Relaxed surfaces of HfTi3N (Pm)

Miller indices refer to the conventional cell with roughly a = 5.3 Å, b = 3.0 Å, c = 4.9 Å, beta = 90.3°. A slab's termination, or an adsorbate's site, needn't be the most stable one. Unless it was free, the lattice is the bulk crystal's, which may come from another functional.

A (100) slab (3 Hf, 3 N and 9 Ti atoms), relaxed in r2SCAN with the first 5 atoms held:
15
Lattice="3.017 0 0 0 4.8321 0 0 0 29.1526" pbc="T T F"
Ti 0 3.639 12.83
Ti 1.509 1.261 13.736
N 0 0.067 14.515
Ti 1.509 3.756 15.345
Hf 0 1.368 16.322
Ti 0 3.718 7.58
Ti 1.509 1.237 8.432
N 0 0.056 9.198
Ti 1.509 3.722 10.035
Hf 0 1.343 10.999
Ti 0 3.685 18.143
Ti 1.509 1.303 19.076
N 0 0.094 19.85
Ti 1.509 3.758 20.615
Hf 0 1.293 21.634

A (11-1) slab (6 Hf, 6 N and 18 Ti atoms), relaxed in r2SCAN with the first 10 atoms held:
30
Lattice="5.6966 0 0 -1.5658 5.9214 0 0 0 27.0067" pbc="T T F"
Ti 4.306 1.227 12.107
Hf 3.597 4.138 12.183
N 2.493 2.21 12.35
Ti 1.425 0.403 12.483
Ti 0.725 3.251 12.596
Ti 2.708 2.342 14.411
Hf 1.999 5.252 14.487
N 0.895 3.325 14.654
Ti -0.173 1.518 14.787
Ti -0.873 4.366 14.899
Hf 1.102 1.816 7.554
Ti 0.246 4.877 7.705
N 4.123 5.847 7.662
Ti 3.924 0.974 8.049
Ti 3.059 4.124 8.062
Ti 0.22 0.09 9.847
Hf -0.466 2.991 9.857
N 4.099 1.077 10.065
Ti 1.457 5.214 10.22
Ti 2.323 2.119 10.269
Ti 1.092 3.446 16.727
Hf 1.946 0.457 16.815
N -0.712 4.457 16.944
Ti 3.933 2.646 17.115
Ti 3.214 5.515 17.173
Ti -0.548 4.545 18.966
Hf 0.318 1.539 19.147
Ti 3.196 0.746 19.334
Ti 2.359 3.777 19.259
N 3.35 5.564 19.383

A (201) slab (6 Hf, 6 N and 18 Ti atoms), relaxed in r2SCAN with the first 10 atoms held:
30
Lattice="3.017 0 0 0 11.0035 0 0 0 27.0891" pbc="T T F"
Ti 1.509 3.102 12.207
Hf 0 8.719 12.181
N 0 1.68 12.31
Ti 1.509 0.278 12.483
Ti 0 5.621 12.567
Hf 0 1.942 14.522
Ti 1.509 7.33 14.548
N 0 5.907 14.651
Ti 1.509 4.505 14.824
Ti 0 9.848 14.908
Hf 0 0.245 7.59
N 0 4.221 7.593
Ti 1.509 5.608 7.621
Ti 1.509 2.824 7.937
Ti 0 8.113 7.975
Ti 1.509 9.882 9.823
Hf 0 4.497 9.876
N 0 8.436 9.991
Ti 0 1.371 10.225
Ti 1.509 7.033 10.174
Ti 1.509 0.553 16.898
Hf 0 6.17 16.855
N 0 10.154 17.006
Ti 0 3.081 17.217
Ti 1.509 8.733 17.187
Ti 1.509 4.742 19.127
Hf 0 10.389 19.204
Ti 1.509 1.997 19.368
N 0 3.37 19.423
Ti 0 7.353 19.397

A (001) slab (3 Hf, 3 N and 9 Ti atoms), relaxed in r2SCAN with the first 5 atoms held:
15
Lattice="3.017 0 0 0 5.3303 0 0 0 27.2" pbc="T T F"
Ti 0 1.644 12.332
Ti 1.509 4.459 12.431
N 0 5.281 13.58
Ti 1.509 0.721 14.78
Hf 0 3.464 14.868
Ti 0 1.699 7.631
Ti 1.509 4.59 7.579
N 0 5.316 8.753
Ti 1.509 0.738 9.945
Hf 0 3.497 9.994
Ti 0 1.628 17.197
Ti 1.509 4.418 17.285
N 0 5.236 18.406
Ti 1.509 0.711 19.519
Hf 0 3.492 19.755

A (101) slab (4 Hf, 4 N and 12 Ti atoms), relaxed in r2SCAN with the first 8 atoms held:
20
Lattice="3.017 0 0 0 7.1691 0 0 0 28.2081" pbc="T T F"
Hf 0 5.997 11.739
Ti 1.509 1.152 12.861
N 0 2.533 13.156
Ti 1.509 3.911 13.523
Ti 0 6.175 14.685
Hf 0 2.059 15.332
Ti 1.509 4.383 16.454
N 0 5.765 16.748
Ti 0 6.478 7.699
Hf 0 2.661 8.105
Ti 1.509 4.882 9.363
N 0 6.352 9.632
Ti 1.509 0.644 9.849
Ti 0 2.857 11.058
Ti 1.509 7.12 17.13
Ti 0 2.227 18.364
Hf 0 5.178 18.874
Ti 1.509 0.374 20.048
N 0 1.646 20.529
Ti 1.509 3.006 20.6

A (20-1) slab (12 Hf, 12 N and 36 Ti atoms), relaxed in r2SCAN with the first 22 atoms held:
60
Lattice="6.0341 0 0 0 11.0697 0 0 0 28.9601" pbc="T T F"
N 0 2.617 12.153
N 3.017 2.617 12.153
Ti 0 4.532 13.023
Ti 3.017 4.532 13.023
Ti 1.509 10.053 13.202
Ti 4.526 10.053 13.202
Ti 1.509 1.945 13.411
Ti 4.526 1.945 13.411
Hf 0 7.44 13.522
Hf 3.017 7.44 13.522
N 0 9.451 14.48
N 3.017 9.451 14.48
Ti 0 0.297 15.35
Ti 3.017 0.297 15.35
Ti 1.509 5.818 15.529
Ti 4.526 5.818 15.529
Ti 1.509 8.779 15.738
Ti 4.526 8.779 15.738
Hf 0 3.205 15.849
Hf 3.017 3.205 15.849
N 0 5.216 16.807
N 3.017 5.216 16.807
N 0 0.211 8.526
Ti 0 2.068 8.511
Ti 1.521 7.48 8.639
Ti 4.513 7.48 8.639
Ti 3.017 1.93 8.707
Hf 0 4.948 8.826
Hf 3.017 4.882 8.832
Ti 1.581 10.271 8.905
Ti 4.453 10.271 8.905
N 0 6.857 9.848
N 3.017 6.832 9.851
Ti 1.515 3.243 10.846
Ti 4.519 3.243 10.846
Ti 0 8.695 10.773
Ti 3.017 8.692 10.788
Hf 0 0.655 11.061
Ti 1.506 6.143 11.093
Ti 4.528 6.143 11.093
Hf 3.017 0.59 11.195
Ti 3.017 7.094 17.649
Ti 0 7.118 17.72
Ti 1.513 1.551 17.774
Ti 4.521 1.551 17.774
Ti 1.516 4.573 18.103
Ti 4.518 4.573 18.103
Hf 0 10.056 18.155
Hf 3.017 9.962 18.3
N 3.017 0.943 19.064
N 0 0.986 19.07
N 3.017 7.914 19.52
Ti 3.017 2.831 19.879
Ti 0 2.869 19.887
Ti 1.282 8.382 20.085
Ti 4.752 8.382 20.085
Ti 1.494 0.419 20.309
Ti 4.54 0.419 20.309
Hf 3.017 5.9 20.316
Hf 0 5.85 20.551
